Monoclinic Zn5In2TeSe7 from first principles

This crystal was modelled from Zn5In2S8 (I-4m2; itself a constructed crystal) by replacing S by Se, then replacing 12.5% of the Se by Te in an ordered pattern.

VASP relaxed the cell in HSE06, with PBE PAW potentials (Zn, Se, In_d, Te_GW), a 450 eV cutoff, Gaussian smearing of 0.02 eV, 25% exact exchange screened at 0.2 1/Å, and energies, forces and stresses corrected to twice the k-points along each axis by r2SCAN's change. A copy was also relaxed with r2SCAN (VASP).

Computing times, on virtual CPUs of a shared Intel Xeon server
Method | k-points | One run
HSE06 (VASP) | 2×2×2 | 5.4 min on 16 CPUs
r2SCAN (VASP) | 5×5×5 | 4.8 min on 16 CPUs
One run is the wall time to compute the 15-atom cell from scratch, at fixed geometry with those k-points, plus any analysis of its bands, orbitals and charges, which differs between methods. Semilocal runs correct the energies, forces and stresses of HSE06 (VASP) for a coarse k-mesh, and a single run's time leaves them out.

Spin-orbit coupling is left out of the properties listed below, though the crystal holds Te. The HSE06 k-mesh is coarse, which can put its gap about 0.05 eV off.

data_Zn5In2TeSe7
_symmetry_space_group_name_H-M 'Cm'
_symmetry_Int_Tables_number 8
_cell_length_a 14.11
_cell_length_b 8.189
_cell_length_c 8.156
_cell_angle_alpha 90
_cell_angle_beta 124.73
_cell_angle_gamma 90
loop_
_atom_site_label
_atom_site_fract_x
_atom_site_fract_y
_atom_site_fract_z
Te1 0.6137 0 0.4082
Se1 0.3766 0.2293 0.3747
Se2 0.6255 0 0.8537
Se3 0.1307 0 0.8834
Se4 0.3714 0.2563 0.869
Se5 0.1294 0 0.3704
Zn1 0.0006 0 0.9978
Zn2 0.251 0.2628 0.0123
Zn3 0.2519 0.2571 0.4899
In1 0.5096 0 0.0067
In2 0.9889 0 0.488

Band gap (eV): HSE06 gives 1.45, r2SCAN gives 1.01
Formation energy (eV/atom): HSE06 gives −0.755, r2SCAN gives −0.747
Volume per atom (Å³): HSE06 gives 25.82, r2SCAN gives 25.53

In HSE06 the gap is direct; the valence edge is mainly Te p and Se p; the conduction edge is mainly Se s, In s and Zn s. The machine-learned potential PET-OMAD-S+D3(BJ) disagrees on the formation energy, giving −0.510 eV/atom. PBEsol in the program VASP disagrees on the band gap, giving 0.56 eV.

At 0 K, the machine-learned potential PET-OMAD-S+D3(BJ) finds no imaginary vibration at the zone centre. Its HSE06 energy of mixing from Zn5In2Se8 and Zn5In2Te8 in the I-4m2 structure is +9 meV/atom.